Relaxed structures: P63/mmc Mg(0001) on I41md TaP(001)

15 cells of Mg(0001) on 12 of TaP(001), with [11-20] along [1-10]; the film is strained by +3.5% and −0.4% in the plane and −0.7% along its normal. The learned potential PET-MAD placed the film on the substrate, for up to three pairs of terminations. DFT then relaxed up to 6 Å on each side of the interface, with the rest of the substrate held and the rest of the film rigid, and the same atoms of each slab alone.

The interface (Mg75P60Ta60), relaxed in r2SCAN+rVV10:
195
Lattice="6.6354 6.6354 0 -13.2708 6.6354 0 0 0 38.4" pbc="T T F"
P -1.655 1.647 6.752
P -8.29 4.965 6.752
P -4.973 4.965 6.752
P -1.655 4.965 6.752
P 1.663 4.965 6.752
P -11.608 8.282 6.752
P -8.29 8.282 6.752
P -4.973 8.282 6.752
P -1.655 8.282 6.752
P 1.663 8.282 6.752
P -8.29 11.6 6.752
P -4.973 11.6 6.752
Ta -3.311 3.304 7.667
Ta 0.007 3.305 7.667
Ta -9.946 6.622 7.667
Ta -6.629 6.622 7.667
Ta -3.311 6.622 7.667
Ta 0.007 6.622 7.667
Ta 3.324 6.622 7.667
Ta -9.946 9.94 7.667
Ta -6.629 9.94 7.667
Ta -3.311 9.94 7.667
Ta 0.007 9.94 7.667
Ta -6.629 13.258 7.667
P 0.003 1.648 9.606
P -6.633 4.966 9.606
P -3.315 4.966 9.606
P 0.003 4.966 9.606
P 3.32 4.966 9.606
P -9.95 8.284 9.606
P -6.633 8.284 9.606
P -3.315 8.284 9.606
P 0.003 8.284 9.606
P 3.32 8.284 9.606
P -6.633 11.601 9.606
P -3.315 11.601 9.606
Ta -4.976 3.307 10.573
Ta -1.658 3.307 10.573
Ta 1.66 3.307 10.573
Ta -11.611 6.625 10.573
Ta -8.293 6.625 10.573
Ta -4.976 6.625 10.573
Ta -1.658 6.625 10.573
Ta 1.66 6.625 10.573
Ta 4.978 6.625 10.573
Ta -8.293 9.943 10.573
Ta -4.976 9.943 10.573
Ta -1.658 9.943 10.573
P 0 0 12.448
P -6.635 3.318 12.448
P -3.318 3.318 12.448
P 0 3.318 12.448
P 3.318 3.318 12.448
P -9.953 6.635 12.448
P -6.635 6.635 12.448
P -3.318 6.635 12.448
P 0 6.635 12.448
P 3.318 6.635 12.448
P -6.635 9.953 12.448
P -3.318 9.953 12.448
Ta -1.659 1.659 13.391
Ta 1.659 1.659 13.391
Ta -8.294 4.976 13.391
Ta -4.976 4.976 13.391
Ta -1.659 4.977 13.391
Ta 1.659 4.977 13.391
Ta 4.976 4.977 13.391
Ta -8.294 8.294 13.391
Ta -4.976 8.294 13.391
Ta -1.659 8.294 13.391
Ta 1.659 8.294 13.391
Ta -4.976 11.612 13.391
P -4.985 3.313 15.281
P -1.661 3.317 15.281
P 1.655 3.32 15.281
P -11.614 6.63 15.277
P -8.301 6.634 15.277
P -4.981 6.635 15.278
P -1.655 6.634 15.282
P 1.654 6.635 15.286
P 4.964 6.632 15.281
P -4.978 9.949 15.276
P -1.656 9.943 15.281
P -8.307 9.956 15.278
Ta -0.001 1.649 16.218
Ta -6.646 4.977 16.22
Ta -3.324 4.975 16.219
Ta 0.006 4.972 16.233
Ta 3.306 4.974 16.241
Ta -9.961 8.294 16.221
Ta -6.647 8.297 16.216
Ta -3.313 8.289 16.228
Ta -0.002 8.289 16.245
Ta 3.306 8.295 16.231
Ta -6.646 11.608 16.22
Ta -3.314 11.602 16.218
P -1.662 1.631 18.13
P -8.292 4.947 18.143
P -5.015 4.957 18.13
P -1.644 4.998 18.136
P -11.605 8.299 18.135
P -8.324 8.316 18.132
P -4.985 8.285 18.117
P -4.972 11.591 18.114
P 1.649 4.977 18.185
P -1.655 8.27 18.175
P 1.652 8.284 18.178
P -8.304 11.597 18.154
Ta -3.3 3.337 18.925
Ta -0.024 3.288 18.963
Ta -9.953 6.618 18.959
Ta -6.663 6.645 18.968
Ta -3.364 6.608 18.954
Ta 3.334 6.633 19.032
Ta -6.628 9.934 18.961
Ta -3.328 9.929 19.001
Ta -6.618 13.252 18.96
Ta 3.292 3.338 19.078
Ta -0.001 6.623 19.077
Ta -0.008 9.935 19.063
Mg -8.356 8.311 20.947
Mg -1.485 1.621 21.018
Mg -1.876 4.826 21.019
Mg -8.437 5.205 20.988
Mg -4.976 5.189 20.991
Mg -11.553 7.974 20.978
Mg -5.176 8.357 20.983
Mg -7.88 11.462 21.003
Mg -4.899 11.564 20.954
Mg -2.219 8.06 21.082
Mg 2.17 8.644 21.088
Mg 1.078 4.043 21.429
Mg 3.051 5.973 21.792
Mg 0.206 6.749 21.93
Mg -0.214 9.788 21.95
Mg 0.094 0.097 23.653
Mg -3.915 4.067 23.834
Mg -10.07 5.934 23.802
Mg -5.657 10.286 23.841
Mg -0.773 3.223 23.897
Mg -4.717 7.197 23.923
Mg -10.917 8.972 23.931
Mg -2.567 9.483 23.9
Mg -7.816 8.089 24.032
Mg -8.721 11.147 24.042
Mg -6.973 5.103 24.057
Mg -1.749 6.32 24.052
Mg 3.693 7.696 24.053
Mg 1.449 5.359 24.201
Mg 0.638 8.454 24.254
Mg -1.177 1.427 26.564
Mg -4.274 2.311 26.564
Mg 1.035 3.639 26.564
Mg -2.062 4.523 26.564
Mg -5.158 5.408 26.564
Mg 3.247 5.85 26.564
Mg -8.255 6.293 26.564
Mg 0.15 6.735 26.564
Mg -11.351 7.177 26.564
Mg -2.946 7.62 26.564
Mg -6.043 8.504 26.564
Mg -9.139 9.389 26.564
Mg -0.735 9.832 26.564
Mg -3.831 10.716 26.564
Mg -6.928 11.601 26.564
Mg 0.118 0.128 29.141
Mg 2.33 2.34 29.141
Mg -0.767 3.224 29.141
Mg -3.863 4.109 29.141
Mg 4.542 4.552 29.141
Mg -6.96 4.994 29.141
Mg 1.445 5.436 29.141
Mg -10.056 5.879 29.141
Mg -1.651 6.321 29.141
Mg -4.748 7.206 29.141
Mg 3.657 7.648 29.141
Mg -7.845 8.09 29.141
Mg 0.56 8.533 29.141
Mg -2.536 9.417 29.141
Mg -5.633 10.302 29.141
Mg -1.178 1.427 31.736
Mg -4.274 2.312 31.736
Mg 1.034 3.639 31.736
Mg -2.063 4.524 31.736
Mg -5.159 5.408 31.736
Mg 3.246 5.851 31.736
Mg -8.256 6.293 31.736
Mg 0.149 6.736 31.736
Mg -11.352 7.178 31.736
Mg -2.947 7.62 31.736
Mg -6.044 8.505 31.736
Mg -9.14 9.39 31.736
Mg -0.736 9.832 31.736
Mg -3.832 10.717 31.736
Mg -6.929 11.602 31.736

The strained slab of P63/mmc Mg(0001) alone (Mg75), relaxed in r2SCAN+rVV10:
75
Lattice="6.6354 6.6354 0 -13.2708 6.6354 0 0 0 24" pbc="T T F"
Mg -1.169 1.361 6.834
Mg -4.267 2.249 6.83
Mg 1.041 3.574 6.83
Mg -2.052 4.459 6.836
Mg -5.148 5.346 6.834
Mg 3.255 5.782 6.832
Mg -8.246 6.232 6.83
Mg 0.16 6.672 6.831
Mg -11.343 7.114 6.831
Mg -2.938 7.559 6.831
Mg -6.032 8.444 6.835
Mg -9.131 9.326 6.831
Mg -0.726 9.769 6.832
Mg -3.82 10.653 6.833
Mg -6.918 11.537 6.833
Mg -0.762 3.162 9.428
Mg -3.859 4.048 9.427
Mg -6.956 4.938 9.425
Mg 1.449 5.375 9.426
Mg -10.048 5.823 9.424
Mg -1.646 6.26 9.424
Mg -13.147 6.704 9.426
Mg -4.74 7.146 9.427
Mg 3.659 7.588 9.424
Mg -7.838 8.036 9.425
Mg 0.563 8.474 9.427
Mg -10.936 8.918 9.423
Mg -2.53 9.358 9.426
Mg -5.622 10.245 9.426
Mg -8.723 11.129 9.425
Mg -1.165 1.36 11.997
Mg -4.261 2.245 11.997
Mg 1.047 3.572 11.997
Mg -2.049 4.456 11.997
Mg -5.146 5.341 11.997
Mg 3.259 5.784 11.997
Mg -8.242 6.226 11.997
Mg 0.162 6.668 11.997
Mg -11.339 7.111 11.997
Mg -2.934 7.553 11.997
Mg -6.031 8.438 11.997
Mg -9.127 9.322 11.997
Mg -0.722 9.765 11.997
Mg -3.819 10.649 11.997
Mg -6.915 11.534 11.997
Mg -0.754 3.158 14.575
Mg -3.851 4.042 14.575
Mg -6.947 4.927 14.575
Mg 1.457 5.369 14.575
Mg -10.044 5.812 14.575
Mg -1.639 6.254 14.575
Mg -13.14 6.696 14.575
Mg -4.736 7.139 14.575
Mg 3.669 7.581 14.575
Mg -7.832 8.024 14.575
Mg 0.573 8.466 14.575
Mg -10.929 8.908 14.575
Mg -2.524 9.351 14.575
Mg -5.62 10.235 14.575
Mg -8.717 11.12 14.575
Mg -1.166 1.361 17.17
Mg -4.262 2.245 17.17
Mg 1.046 3.572 17.17
Mg -2.05 4.457 17.17
Mg -5.147 5.342 17.17
Mg 3.258 5.784 17.17
Mg -8.243 6.226 17.17
Mg 0.162 6.669 17.17
Mg -11.34 7.111 17.17
Mg -2.935 7.554 17.17
Mg -6.032 8.438 17.17
Mg -9.128 9.323 17.17
Mg -0.723 9.765 17.17
Mg -3.82 10.65 17.17
Mg -6.916 11.535 17.17
